Relaxed structures from a DFT study of the gas-phase reaction Si(CH3)3(N(CH3)2) + Si(OH)2(OSiH3)2 → Si(CH3)3(OSi(OH)(OSiH3)2) + HN(CH3)2; second reactant: a molecular model of a geminal silanol, surface modeled: silica

They can include metastable forms and fragments. Learned potentials proposed many of the starting structures.

The reactants' complex (5 C, 23 H, 1 N, 4 O and 4 Si atoms, singlet), relaxed in ωB97X-D3(BJ):
37
pbc="F F F"
C 2.299 -1.466 -1.25
H 2.93 -0.575 -1.38
H 2.319 -2.046 -2.192
H 2.755 -2.085 -0.459
N 0.943 -1.075 -0.867
C 0.087 -2.243 -0.671
H 0.513 -2.896 0.11
H -0.913 -1.932 -0.337
H -0.027 -2.846 -1.593
Si 0.263 0.292 -1.756
C -1.496 0.54 -1.183
H -1.852 1.529 -1.516
H -2.174 -0.216 -1.608
H -1.588 0.499 -0.088
C 1.307 1.792 -1.383
H 2.331 1.698 -1.776
H 0.855 2.681 -1.852
H 1.364 1.973 -0.3
C 0.281 -0.058 -3.595
H -0.285 -0.974 -3.834
H -0.181 0.773 -4.152
H 1.307 -0.184 -3.976
O 0.479 0.469 4.098
H 1.41 0.476 4.339
Si 0.142 0.427 2.498
O 1.356 -0.309 1.731
H 1.216 -0.523 0.766
O -1.285 -0.346 2.325
Si -1.895 -1.795 2.788
H -2.682 -1.648 4.037
H -0.803 -2.781 3.002
H -2.785 -2.285 1.704
O -0.089 1.923 1.901
Si -1.262 3.04 1.676
H -1.056 3.675 0.349
H -1.175 4.083 2.73
H -2.608 2.414 1.714
